Relaxed point defects in Nb2B3 (Cmcm)

Each is one defect in a periodic cell, named by the atoms that it adds and removes. Nearby atoms may have rearranged, and its site needn't be the most stable one. Unless it was free, the lattice is the bulk crystal's, which may come from another functional.

Si in place of one Nb atom (B54Nb35Si), relaxed in r2SCAN:
90
Lattice="0 0 9.3836 4.9624 -9.7438 0 19.8497 -19.4876 0" pbc="T T T"
B 23.164 -26.006 0.782
Si 19.85 -23.838 0.782
B 18.204 -21.751 0.782
B 18.195 -19.939 0.782
Nb 16.541 -18.147 0.782
B 14.887 -16.351 0.782
Nb 11.545 -13.676 0.782
B 9.925 -11.982 0.782
B 6.617 -10.195 0.782
B 9.925 -10.181 0.782
Nb 4.962 -8.4 0.782
Nb 8.271 -8.404 0.782
B 6.611 -6.519 0.782
Nb 3.342 -3.932 0.782
B 1.646 -2.264 0.782
B 23.156 -26.973 2.346
Nb 21.493 -25.27 2.323
B 18.189 -22.682 2.313
Nb 16.532 -20.819 2.348
Nb 19.85 -20.842 2.327
B 14.887 -19.038 2.35
B 18.191 -19.038 2.344
B 14.887 -17.239 2.35
Nb 13.244 -15.526 2.323
Nb 8.28 -11.076 2.348
B 6.621 -9.294 2.344
B 6.619 -7.486 2.346
Nb 4.962 -5.794 2.345
B 1.66 -3.194 2.313
B 9.925 -12.951 2.355
B 23.15 -26.005 3.905
Nb 19.85 -23.434 3.871
B 18.201 -21.74 3.901
B 18.193 -19.934 3.909
Nb 16.542 -18.133 3.912
B 14.887 -16.265 3.907
Nb 11.585 -13.687 3.905
B 9.925 -11.991 3.914
B 6.619 -10.19 3.909
B 9.925 -10.182 3.912
Nb 4.962 -8.404 3.899
Nb 8.27 -8.39 3.912
B 6.625 -6.517 3.905
Nb 3.302 -3.943 3.905
B 1.648 -2.252 3.901
B 23.159 -26.97 5.474
Nb 21.497 -25.272 5.474
B 18.204 -22.703 5.474
Nb 16.543 -20.827 5.474
Nb 19.85 -20.831 5.474
B 14.887 -19.036 5.474
B 18.195 -19.037 5.474
B 14.887 -17.228 5.474
Nb 13.24 -15.529 5.474
B 9.925 -12.957 5.474
Nb 8.269 -11.083 5.474
B 6.617 -9.293 5.474
B 6.615 -7.483 5.474
Nb 4.962 -5.788 5.474
B 1.645 -3.216 5.474
B 23.15 -26.005 7.043
B 18.201 -21.74 7.047
B 18.193 -19.934 7.039
Nb 16.542 -18.133 7.035
B 14.887 -16.265 7.041
Nb 11.585 -13.687 7.043
B 9.925 -11.991 7.034
B 6.619 -10.19 7.039
B 9.925 -10.182 7.036
Nb 4.962 -8.404 7.048
Nb 8.27 -8.39 7.035
B 6.625 -6.517 7.043
Nb 3.302 -3.943 7.043
B 1.648 -2.252 7.047
Nb 19.85 -23.434 7.076
B 23.156 -26.973 8.602
Nb 21.493 -25.27 8.624
B 18.189 -22.682 8.635
Nb 16.532 -20.819 8.599
Nb 19.85 -20.842 8.62
B 14.887 -19.038 8.598
B 18.191 -19.038 8.603
B 14.887 -17.239 8.598
Nb 13.244 -15.526 8.624
B 9.925 -12.951 8.593
Nb 8.28 -11.076 8.599
B 6.621 -9.294 8.603
B 6.619 -7.486 8.602
Nb 4.962 -5.794 8.602
B 1.66 -3.194 8.635

Si in place of one B atom (B53Nb36Si), relaxed in r2SCAN:
90
Lattice="0 0 9.3836 4.9624 -9.7438 0 19.8497 -19.4876 0" pbc="T T T"
B 23.168 -26.013 0.782
Nb 19.85 -23.366 0.782
B 18.183 -21.729 0.782
B 18.194 -19.93 0.782
Nb 16.558 -18.165 0.782
Si 14.887 -16.157 0.782
Nb 11.576 -13.687 0.782
B 9.925 -11.996 0.782
B 6.618 -10.186 0.782
B 9.925 -10.192 0.782
Nb 4.962 -8.397 0.782
Nb 8.255 -8.421 0.782
B 6.606 -6.525 0.782
Nb 3.312 -3.943 0.782
B 1.666 -2.241 0.782
B 23.164 -26.982 2.349
B 18.191 -22.699 2.349
Nb 16.539 -20.834 2.349
Nb 19.85 -20.824 2.348
B 18.2 -19.043 2.35
B 9.925 -12.959 2.348
Nb 8.273 -11.09 2.349
B 6.612 -9.299 2.35
B 6.61 -7.494 2.349
Nb 4.962 -5.796 2.349
B 1.659 -3.211 2.349
Nb 21.563 -25.264 2.403
B 14.887 -19.056 2.36
B 14.887 -17.283 2.447
Nb 13.174 -15.521 2.403
B 23.179 -26.027 3.924
Nb 19.85 -23.43 3.911
B 18.194 -21.741 3.911
B 18.198 -19.938 3.911
Nb 16.553 -18.147 3.92
B 14.887 -16.271 3.936
Nb 11.577 -13.69 3.914
B 9.925 -11.997 3.913
B 6.614 -10.194 3.911
B 9.925 -10.197 3.916
Nb 4.962 -8.407 3.911
Nb 8.259 -8.404 3.92
B 6.596 -6.54 3.924
Nb 3.311 -3.946 3.914
B 1.656 -2.253 3.911
B 23.166 -26.987 5.474
Nb 21.513 -25.286 5.474
B 18.196 -22.705 5.474
Nb 16.544 -20.835 5.474
Nb 19.85 -20.838 5.474
B 18.204 -19.051 5.474
B 14.887 -19.043 5.474
B 14.887 -17.236 5.474
Nb 13.224 -15.542 5.474
B 9.925 -12.963 5.474
Nb 8.268 -11.091 5.474
B 6.608 -9.307 5.474
B 6.608 -7.499 5.474
Nb 4.962 -5.796 5.474
B 1.654 -3.217 5.474
B 23.179 -26.027 7.024
Nb 19.85 -23.43 7.037
B 18.194 -21.741 7.036
B 18.198 -19.938 7.036
Nb 16.553 -18.147 7.028
B 14.887 -16.271 7.012
Nb 11.577 -13.69 7.033
B 9.925 -11.997 7.034
B 6.614 -10.194 7.036
B 9.925 -10.197 7.031
Nb 4.962 -8.407 7.036
Nb 8.259 -8.404 7.028
B 6.596 -6.54 7.024
Nb 3.311 -3.946 7.033
B 1.656 -2.253 7.036
Nb 21.563 -25.264 8.544
B 14.887 -17.283 8.5
Nb 13.174 -15.521 8.544
B 23.164 -26.982 8.599
B 18.191 -22.699 8.599
Nb 16.539 -20.834 8.598
Nb 19.85 -20.824 8.6
B 14.887 -19.056 8.588
B 18.2 -19.043 8.598
B 9.925 -12.959 8.599
Nb 8.273 -11.09 8.598
B 6.612 -9.299 8.598
B 6.61 -7.494 8.599
Nb 4.962 -5.796 8.598
B 1.659 -3.211 8.599
